Relaxed surfaces of CaZrMn4Si4 (P4/mmm)

Miller indices refer to the conventional cell with roughly a = 3.8 Å, c = 10.4 Å. A slab's termination, or an adsorbate's site, needn't be the most stable one. Unless it was free, the lattice is the bulk crystal's, which may come from another functional.

A (001) slab (2 Ca, 8 Mn, 8 Si and 2 Zr atoms), relaxed in r2SCAN:
20
Lattice="5.3988 0 0 0 5.3988 0 0 0 25.5131" pbc="T T F"
Ca 0 0 7.577
Si 2.699 0 8.748
Si 0 2.699 8.748
Mn 1.351 1.351 10.18
Mn 4.047 1.351 10.18
Mn 1.351 4.047 10.18
Mn 4.047 4.047 10.18
Si 0 0 11.589
Si 2.699 2.699 11.578
Zr 2.699 0 12.757
Zr 0 2.699 12.757
Si 0 0 13.935
Si 2.699 2.699 13.924
Mn 1.348 1.348 15.333
Mn 4.051 1.348 15.333
Mn 1.348 4.051 15.333
Mn 4.051 4.051 15.333
Si 2.699 0 16.765
Si 0 2.699 16.765
Ca 2.699 2.699 17.936

A (001) slab (1 Ca, 4 Mn, 4 Si and 1 Zr atoms, net moment 0.6 μB), relaxed in r2SCAN with the first 5 atoms held:
10
Lattice="3.8175 0 0 0 3.8175 0 0 0 24.2409" pbc="T T F"
Mn 1.909 0 10.201
Mn 0 1.909 10.201
Si 0 0 11.585
Zr 1.909 1.909 12.757
Si 0 0 13.928
Ca 0 0 7.57
Si 1.909 1.909 8.743
Mn 1.909 0 15.37
Mn 0 1.909 15.37
Si 1.909 1.909 16.704
